Relaxed surfaces of DyNiB4 (Pbam)

Miller indices refer to the conventional cell with roughly a = 5.8 Å, b = 11.5 Å, c = 3.4 Å. A slab's termination, or an adsorbate's site, needn't be the most stable one. Unless it was free, the lattice is the bulk crystal's, which may come from another functional.

A (211) slab (80 B, 20 Dy and 20 Ni atoms), relaxed in r2SCAN:
120
Lattice="9.0101 0 0 2.5771 11.6484 0 0 0 25.2571" pbc="T T F"
B 8.031 5.762 7.81
B 7.888 7.376 7.836
B 7.2 11.549 7.842
B 4.345 1.468 7.9
Dy 7.005 1.181 7.996
B 4.02 5.718 8.036
Dy 10.5 6.951 7.984
B 0.318 0.017 8.095
Ni 2.571 0.412 8.121
Ni 6.1 6.338 8.109
B 3.405 8.797 8.107
B 8.888 3.119 8.198
Dy 6.061 9.229 8.334
B 0.576 1.602 8.448
Dy 2.56 3.412 8.397
B 4.953 4.438 8.405
B 4.108 7.321 8.399
B 3.732 10.326 8.453
B 9.186 4.7 8.557
Ni 10.624 9.901 8.617
B 8.336 10.468 8.599
B 5.098 2.817 8.745
Ni 7.077 4.063 8.705
B 8.636 8.731 8.653
B 1.726 1.201 9.882
B 1.251 5.254 9.923
B 5.54 5.351 9.888
B 5.242 7.096 9.86
B 4.603 11.066 9.877
B 9.29 11.178 9.927
Ni 3.389 5.908 10.115
B 9.792 8.437 10.068
Ni 8.913 0.052 10.198
B 6.27 2.648 10.162
Dy 4.393 0.728 10.321
Dy 7.912 6.542 10.291
B 10.515 6.874 10.643
B 6.993 1.075 10.725
Dy 8.879 2.978 10.727
Dy 3.389 8.807 10.684
Ni 7.899 9.494 10.679
Ni 4.408 3.633 10.805
B 10.078 9.972 10.827
B 2.18 4.144 10.861
B 6.531 4.288 10.852
B 6.002 8.338 10.945
B 5.698 10.085 10.928
B 2.488 2.447 10.98
B 2.67 6.673 12.033
B 8.154 0.754 12.094
B 3.015 4.968 12.107
B 11.038 10.639 12.103
B 7.598 4.788 12.214
Ni 9.811 5.443 12.211
B 6.626 10.756 12.239
B 7.184 8.019 12.292
Ni 8.846 11.236 12.34
Dy 1.766 0.306 12.419
B 3.641 2.248 12.372
Dy 5.301 6.135 12.387
Dy 9.802 8.357 12.838
Dy 6.266 2.527 12.87
B 7.927 6.415 12.885
Ni 5.299 9.075 12.917
B 4.384 0.644 12.965
Ni 1.757 3.22 13.047
B 3.969 3.874 13.043
B 7.519 9.555 13.018
B 8.898 1.99 13.224
B 8.552 3.695 13.15
B 3.414 7.909 13.163
B 3.107 9.672 13.155
B 5.566 0.324 14.313
B 9.08 6.216 14.277
B 8.447 10.226 14.329
B 5.036 4.374 14.405
B 9.388 4.519 14.396
B 4.067 10.34 14.43
Ni 7.16 5.03 14.452
Dy 2.689 5.684 14.531
B 4.575 7.588 14.532
B 1.052 1.789 14.615
Ni 6.246 10.817 14.579
Dy 10.755 11.504 14.573
Dy 7.175 7.935 14.936
Dy 3.655 2.12 14.966
Ni 8.179 2.755 15.142
B 5.298 6.014 15.095
Ni 2.655 8.61 15.059
B 1.776 0.225 15.189
B 1.306 3.408 15.334
B 4.855 9.134 15.33
B 6.326 1.567 15.397
B 6.028 3.312 15.369
B 9.842 7.461 15.376
B 9.542 9.245 15.38
B 6.47 5.846 16.512
Ni 4.49 4.6 16.552
Ni 3.52 10.41 16.64
B 5.509 11.58 16.604
B 2.381 3.962 16.7
B 5.809 9.844 16.658
B 1.981 7.061 16.809
B 10.413 9.985 16.804
B 7.46 1.341 16.859
B 6.614 4.225 16.852
Dy 9.007 5.25 16.86
Dy 8.083 11.082 16.924
Ni 5.468 2.324 17.148
B 2.679 5.544 17.059
Ni 8.997 8.251 17.136
B 10.74 11.514 17.15
B 7.548 2.945 17.221
B 2.24 8.646 17.162
Dy 1.067 1.711 17.273
Dy 4.563 7.482 17.261
B 3.68 1.287 17.421
B 3.537 2.9 17.448
B 7.223 7.195 17.357
B 6.945 8.762 17.415

A (041) slab (80 B, 20 Dy and 20 Ni atoms), relaxed in r2SCAN:
120
Lattice="5.8942 0 0 0 17.7898 0 0 0 25.245" pbc="T T F"
B 4.356 3.756 7.833
B 4.486 12.651 7.833
B 0.059 3.799 7.854
B 2.888 12.693 7.854
Dy 5.175 6.314 7.969
Dy 3.666 15.209 7.969
Ni 5.166 1.84 8.111
B 3.592 8.384 8.064
B 0.767 8.503 8.125
Ni 3.675 10.735 8.111
B 5.249 17.279 8.064
B 2.18 17.398 8.125
Dy 2.209 2.292 8.325
Dy 0.738 11.187 8.325
B 3.745 0.046 8.373
B 5.096 8.941 8.373
B 0.745 0.186 8.53
B 2.202 9.081 8.53
B 3.07 4.713 8.61
Ni 2.137 6.899 8.618
B 5.772 13.607 8.61
Ni 0.811 15.794 8.618
B 1.322 4.742 8.655
B 1.625 13.637 8.655
B 4.212 1.128 9.832
B 4.629 10.023 9.832
B 0.135 1.164 9.909
B 3.597 5.784 9.914
B 2.812 10.059 9.909
B 5.244 14.679 9.914
B 0.832 5.851 10.087
B 2.115 14.746 10.087
Ni 3.753 8.06 10.182
Ni 5.088 16.955 10.182
Dy 5.155 3.689 10.295
Dy 3.686 12.584 10.295
Ni 2.171 4.143 10.677
B 5.078 6.307 10.661
Dy 0.76 8.476 10.693
Ni 0.776 13.038 10.677
B 3.763 15.202 10.661
Dy 2.187 17.371 10.693
B 2.3 6.388 10.835
B 0.647 15.283 10.835
B 3.066 2.056 10.891
B 5.776 10.951 10.891
B 1.288 2.092 10.973
B 1.66 10.987 10.973
B 4.626 7.394 12.047
B 4.215 16.289 12.047
B 2.825 7.448 12.11
B 0.122 16.343 12.11
B 3.588 3.083 12.199
B 5.254 11.978 12.199
B 0.83 3.201 12.329
Ni 3.739 5.364 12.32
B 2.117 12.096 12.329
Ni 5.102 14.258 12.32
Dy 5.142 1.031 12.405
Dy 3.7 9.925 12.405
Dy 0.752 5.834 12.84
Dy 2.195 14.729 12.84
Ni 2.155 1.501 12.925
B 5.064 3.663 12.916
Ni 0.792 10.396 12.925
B 3.777 12.558 12.916
B 2.306 3.782 13.046
B 0.641 12.676 13.046
B 5.773 8.311 13.135
B 3.069 17.206 13.135
B 1.679 8.365 13.198
B 1.268 17.26 13.198
B 4.607 4.772 14.272
B 4.235 13.667 14.272
B 3.594 0.476 14.41
B 2.828 4.808 14.354
B 5.247 9.371 14.41
B 0.119 13.703 14.354
B 0.816 0.557 14.584
Ni 3.723 2.721 14.568
Dy 3.707 7.283 14.552
B 2.131 9.452 14.584
Ni 5.118 11.616 14.568
Dy 5.134 16.178 14.552
Dy 0.739 3.175 14.95
Dy 2.208 12.07 14.95
Ni 0.806 7.699 15.063
Ni 2.141 16.594 15.063
B 5.062 1.013 15.158
B 3.78 9.908 15.158
B 2.297 1.08 15.331
B 5.759 5.7 15.336
B 0.65 9.975 15.331
B 3.082 14.595 15.336
B 1.682 5.736 15.413
B 1.265 14.631 15.413
B 4.572 2.122 16.59
B 2.825 2.152 16.635
Ni 5.084 8.86 16.627
B 0.122 11.047 16.635
B 4.269 11.017 16.59
Ni 3.758 17.755 16.627
B 5.149 6.678 16.715
B 3.693 15.573 16.715
Dy 3.685 4.572 16.92
B 2.149 6.818 16.872
Dy 5.157 13.467 16.92
B 0.798 15.713 16.872
Ni 0.728 5.024 17.134
B 3.714 7.256 17.12
Ni 2.219 13.919 17.134
B 5.127 16.151 17.12
B 0.645 7.375 17.181
B 2.302 16.27 17.181
Dy 0.719 0.55 17.276
Dy 2.228 9.445 17.276
B 1.538 3.108 17.412
B 5.835 3.066 17.391
B 1.409 12.003 17.412
B 3.006 11.961 17.391

A (021) slab (64 B, 16 Dy and 16 Ni atoms), relaxed in r2SCAN with the first 32 atoms held:
96
Lattice="5.8942 0 0 0 13.3101 0 0 0 26.7371" pbc="T T F"
Dy 5.146 4.856 11.454
Dy 3.695 11.511 11.454
Ni 2.163 5.467 11.818
Ni 0.784 12.122 11.818
B 0.127 2.419 11.985
B 4.223 2.362 11.951
B 4.618 9.017 11.951
B 2.82 9.074 11.985
B 1.276 3.647 12.716
B 3.074 3.589 12.682
B 5.767 10.244 12.682
B 1.671 10.302 12.716
Ni 5.11 0.542 12.849
Ni 3.732 7.197 12.849
Dy 2.199 1.153 13.213
Dy 0.748 7.808 13.213
B 3.613 5.001 13.524
B 5.228 11.656 13.524
B 0.816 5.132 13.602
B 2.131 11.787 13.602
B 5.078 5.787 13.992
B 3.763 12.442 13.992
B 2.281 5.918 14.07
B 0.666 12.573 14.07
Dy 5.146 3.111 14.381
Dy 3.695 9.766 14.381
Ni 2.163 3.722 14.745
Ni 0.784 10.377 14.745
B 4.223 0.617 14.878
B 0.127 0.675 14.912
B 2.82 7.33 14.912
B 4.618 7.273 14.878
B 4.991 3.101 7.921
B 3.851 9.756 7.921
B 2.049 1.928 8.024
B 0.898 8.583 8.024
B 3.451 2.716 8.103
B 5.391 9.371 8.103
B 0.564 2.522 8.222
B 2.383 9.177 8.222
Dy 3.774 0.076 8.501
Dy 5.067 6.731 8.501
B 0.033 4.101 9.006
B 4.13 4.101 9.015
B 2.914 10.757 9.006
B 4.711 10.756 9.015
Ni 0.932 0.605 9.074
Ni 2.016 7.26 9.074
B 2.992 5.348 9.638
B 5.849 12.003 9.638
B 1.216 5.373 9.653
B 1.731 12.028 9.653
Ni 5.08 2.311 9.98
Ni 3.761 8.966 9.98
Dy 2.148 2.952 10.323
Dy 0.799 9.607 10.323
B 5.266 0.083 10.544
B 3.575 6.738 10.544
B 2.178 0.179 10.703
B 0.769 6.834 10.703
B 3.788 0.854 11.062
B 5.053 7.509 11.062
B 0.686 0.976 11.169
B 2.261 7.631 11.169
B 3.092 1.847 15.582
B 1.276 1.903 15.647
B 5.75 8.502 15.582
B 1.671 8.558 15.647
Ni 3.746 5.433 15.842
Ni 5.095 12.088 15.842
Dy 0.748 6.047 16.046
Dy 2.199 12.702 16.046
B 3.625 3.244 16.437
B 5.216 9.899 16.437
B 0.823 3.399 16.573
B 2.125 10.054 16.573
B 5.117 4.005 16.932
B 3.725 10.66 16.932
B 2.285 4.155 17.048
B 0.662 10.81 17.048
Dy 5.131 1.355 17.388
Dy 3.71 8.01 17.388
Ni 2.191 1.886 17.59
Ni 0.756 8.541 17.59
B 2.813 5.648 18.004
B 4.612 5.62 17.965
B 0.134 12.303 18.004
B 4.23 12.275 17.965
B 1.379 0.103 18.432
B 2.982 0.067 18.412
Ni 3.739 3.841 18.405
B 5.859 6.722 18.412
B 1.569 6.758 18.432
Ni 5.103 10.496 18.405
Dy 0.774 4.342 19.02
Dy 2.174 10.997 19.02

A (121) slab (64 B, 16 Dy and 16 Ni atoms), relaxed in r2SCAN:
96
Lattice="6.8082 0 0 -3.3976 12.8657 0 0 0 26.6263" pbc="T T F"
B 0.389 7.202 7.847
B 1.88 6.526 8.067
Dy 4.488 7.441 8.24
B 2.872 5.289 8.432
B 1.691 8.195 8.374
B 0.008 8.691 8.359
Dy 0.151 4.68 8.485
B 4.638 3.262 8.747
B 5.95 2.339 9.015
B 4.361 4.944 9.096
Ni 2.987 9.615 9.132
B 1.088 9.654 9.105
Ni 4.181 1.448 9.523
Ni 2.736 3.53 9.556
B 2.659 0.003 9.814
B 1.989 1.49 9.816
B 0.669 2.515 9.8
Ni 0.118 7.347 10.009
Dy 6.707 0.036 10.124
B -1.437 5.913 10.25
B 1.617 10.78 10.251
Dy -0.984 10.217 10.377
B 0.701 12.306 10.414
B 3.687 8.652 10.607
B 1.094 3.946 10.891
Dy 2.742 6.108 10.912
B -1.866 7.54 10.866
B 0.114 5.448 11.038
B 3.209 10.3 11.046
B 3.044 1.986 11.226
Dy 5.285 3.418 11.266
B 4.388 0.866 11.511
Ni 1.623 8.873 11.518
B 2.63 3.583 11.772
B -0.547 8.107 11.902
B 0.567 6.821 12.028
Ni -0.981 12.843 11.978
Ni 0.985 2.125 12.127
B -2.626 11.324 12.169
B 5.812 1.163 12.526
Ni -1.559 6.046 12.525
B 0.301 0.035 12.719
Dy 1.531 11.523 12.825
B -0.106 9.45 12.876
B 3.619 4.595 12.95
B -1.109 10.961 13.035
B 1.842 7.305 13.113
Dy 4.086 8.819 13.129
Dy 1.004 4.738 13.497
B 3.248 6.251 13.514
B -0.609 2.596 13.591
B 5.196 4.106 13.75
B 1.471 8.961 13.676
Dy 3.559 2.033 13.801
B 1.378 0.656 13.907
Ni -0.159 7.511 14.101
B -0.722 12.394 14.1
B 0.908 2.233 14.457
Ni -2.703 11.431 14.499
Ni 6.071 0.713 14.649
B 4.523 6.736 14.598
B -1.171 5.45 14.724
B 2.46 9.973 14.854
Ni 3.467 4.683 15.108
B 0.702 12.69 15.115
Dy -0.195 10.139 15.361
B 2.046 11.57 15.4
B 1.881 3.257 15.58
B -1.833 8.108 15.588
Dy 2.348 7.449 15.714
B 3.996 9.61 15.735
B 0.147 6.017 15.76
B 1.403 4.904 16.019
B 4.389 1.251 16.212
Dy -0.734 3.34 16.249
B 3.473 2.776 16.375
B -0.282 7.644 16.376
Dy 1.78 0.655 16.502
Ni 4.972 6.209 16.617
B 5.829 0.688 16.812
B -2.388 11.042 16.827
B 3.101 12.066 16.81
Ni 2.354 10.027 17.071
Ni 0.909 12.109 17.104
Ni 2.103 3.942 17.495
B 4.002 3.903 17.521
B 0.729 8.613 17.53
B -0.86 11.218 17.611
B 0.452 10.294 17.88
Dy -1.869 8.877 18.141
B 2.218 8.268 18.194
B 5.082 4.865 18.267
B 3.399 5.361 18.253
Dy 0.601 6.116 18.386
B 3.21 7.03 18.56
B 4.701 6.354 18.779
